Relaxed surfaces of SnCaRb2O4 (Pnnm)

Miller indices refer to the conventional cell with roughly a = 12.8 Å, b = 5.9 Å, c = 3.3 Å. A slab's termination, or an adsorbate's site, needn't be the most stable one. Unless it was free, the lattice is the bulk crystal's, which may come from another functional.

A (100) slab (2 Ca, 8 O, 4 Rb and 2 Sn atoms), relaxed in r2SCAN+rVV10:
16
Lattice="3.3437 0 0 0 5.8896 0 0 0 28.7158" pbc="T T F"
Rb 0 3.885 8.22
O 0 2.133 10.089
O 1.672 4.642 10.055
Ca 0 0.033 11.112
Sn 1.672 2.923 11.213
O 1.672 1.187 12.31
O 0 3.793 12.305
Rb 1.672 4.964 14.283
Rb 0 2.019 14.432
O 1.672 0.849 16.411
O 0 4.132 16.406
Sn 0 5.868 17.502
Ca 1.672 2.978 17.604
O 1.672 5.077 18.626
O 0 1.697 18.661
Rb 1.672 0.941 20.496

A (011) slab (8 Ca, 32 O, 16 Rb and 8 Sn atoms), relaxed in r2SCAN+rVV10 with the first 32 atoms held:
64
Lattice="6.7726 0 0 0 12.7124 0 0 0 28.447" pbc="T T F"
O 3.295 7.475 11.732
O 6.681 11.593 11.732
Rb 3.368 3.126 11.774
Rb 6.754 3.23 11.774
O 0.228 7.481 11.914
O 3.615 11.587 11.914
Ca 1.735 0 12.77
Sn 5.122 0 12.77
Sn 1.735 6.356 12.77
Ca 5.122 6.356 12.77
O 6.629 1.125 13.625
O 3.243 5.231 13.625
O 3.562 1.119 13.807
O 0.176 5.237 13.807
Rb 3.49 9.483 13.766
Rb 0.103 9.586 13.766
O 1.644 7.475 14.64
O 5.03 11.593 14.64
Rb 1.717 3.126 14.682
Rb 5.103 3.23 14.682
O 5.35 7.481 14.822
O 1.964 11.587 14.822
Ca 0.085 0 15.677
Sn 3.471 0 15.677
Sn 0.085 6.356 15.677
Ca 3.471 6.356 15.677
O 4.978 1.125 16.533
O 1.592 5.231 16.533
O 1.912 1.119 16.715
O 5.298 5.237 16.715
Rb 1.839 9.483 16.673
Rb 5.225 9.586 16.673
Rb 3.439 8.042 7.016
Rb 0.053 11.027 7.016
O 1.958 7.044 8.814
O 5.344 12.025 8.814
O 4.879 7.376 8.989
O 1.493 11.693 8.989
Ca 3.401 0.002 9.864
Ca 0.015 6.354 9.864
Sn 0.03 0.007 10.03
Sn 3.417 6.35 10.03
Rb 1.754 9.496 10.587
Rb 5.14 9.573 10.587
O 1.528 1.192 10.694
O 4.915 5.164 10.694
O 5.215 1.094 10.973
O 1.828 5.262 10.973
O 6.764 7.45 17.474
O 3.378 11.619 17.474
O 3.678 7.548 17.753
O 0.292 11.52 17.753
Rb 3.452 3.14 17.86
Rb 0.066 3.216 17.86
Sn 5.176 6.363 18.417
Sn 1.79 12.706 18.417
Ca 1.805 6.358 18.583
Ca 5.191 12.71 18.583
O 0.327 1.019 19.458
O 3.713 5.337 19.458
O 3.249 0.687 19.633
O 6.635 5.669 19.633
Rb 1.768 1.686 21.431
Rb 5.154 4.67 21.431

A (211) slab (8 Ca, 32 O, 16 Rb and 8 Sn atoms), relaxed in r2SCAN+rVV10:
64
Lattice="6.7726 0 0 3.3016 13.9794 0 0 0 26.6502" pbc="T T F"
Rb 6.731 11.424 7.699
O 6.962 0.993 8.159
O 3.133 0.018 8.397
Rb 3.361 12.09 8.598
O 5.251 9.414 8.873
O 8.218 9.552 9.084
Ca 4.999 0.968 9.272
Sn 1.689 0.948 9.428
Rb 3.282 4.783 9.441
Ca 3.336 8.28 9.391
Rb 6.708 4.491 9.554
O 8.202 6.786 9.601
Sn 6.731 8.235 9.569
O 5.16 6.734 9.881
O 3.124 2.13 10.322
O 4.785 13.33 10.721
O 6.838 1.772 10.849
O 8.605 13.312 10.769
Rb 8.448 10.723 11.535
Rb 5.084 10.772 11.477
O 6.592 8.417 11.628
O 3.55 8.352 11.659
Sn 6.759 0.032 12.049
Ca 1.672 6.987 12.029
Sn 5.031 6.958 12.022
Ca 6.706 13.899 11.982
O 6.554 5.597 12.301
Rb 4.984 3.231 12.365
Rb 1.648 3.339 12.384
O 3.483 5.552 12.458
O 1.561 0.676 13.265
O 3.24 12.201 13.253
O 5.183 0.569 13.398
O 6.863 12.094 13.385
O 4.94 7.217 14.192
O 1.869 7.173 14.349
Rb 6.776 9.431 14.266
Rb 3.44 9.539 14.285
Sn 3.392 5.812 14.628
Ca 6.751 5.783 14.621
Sn 8.437 12.738 14.601
Ca 5.019 12.851 14.668
O 1.831 4.352 15.022
O 4.873 4.418 14.991
Rb 6.748 2.047 15.115
Rb 3.339 1.998 15.173
O 8.358 10.998 15.801
O 6.94 13.419 15.929
O 9.892 13.437 15.882
O 5.3 10.64 16.328
O 3.263 6.036 16.769
O 6.994 5.984 17.049
Sn 1.692 4.535 17.081
Rb 8.488 8.278 17.096
Rb 5.141 7.987 17.209
Sn 6.734 11.822 17.222
Ca 5.087 4.489 17.259
Ca 3.425 11.802 17.378
O 6.978 3.217 17.566
O 3.173 3.356 17.777
Rb 5.062 0.68 18.052
O 5.291 12.751 18.253
O 8.234 11.777 18.491
Rb 1.693 1.346 18.951

A (100) slab (4 Ca, 16 O, 8 Rb and 4 Sn atoms), relaxed in r2SCAN+rVV10 with the first 18 atoms held:
32
Lattice="3.3437 0 0 0 5.8896 0 0 0 41.4281" pbc="T T F"
Rb 1.672 4.962 14.306
Rb 0 2.017 14.41
O 1.672 0.844 16.417
O 0 4.157 16.411
Sn 0 0 17.536
Ca 1.672 2.945 17.536
O 0 1.733 18.661
O 1.672 5.046 18.655
Rb 0 3.873 20.662
Rb 1.672 0.928 20.766
O 0 2.101 22.773
O 1.672 4.678 22.767
Ca 0 0 23.892
Sn 1.672 2.945 23.892
O 1.672 1.212 25.017
O 0 3.789 25.011
Rb 1.672 4.962 27.019
Rb 0 2.017 27.122
Rb 0 3.896 8.218
O 0 2.142 10.088
O 1.672 4.652 10.054
Ca 0 0.04 11.114
Sn 1.672 2.933 11.211
O 1.672 1.197 12.308
O 0 3.802 12.304
O 1.672 0.857 29.124
O 0 4.142 29.12
Sn 0 5.878 30.217
Ca 1.672 2.985 30.314
O 1.672 5.087 31.34
O 0 1.707 31.375
Rb 1.672 0.951 33.21
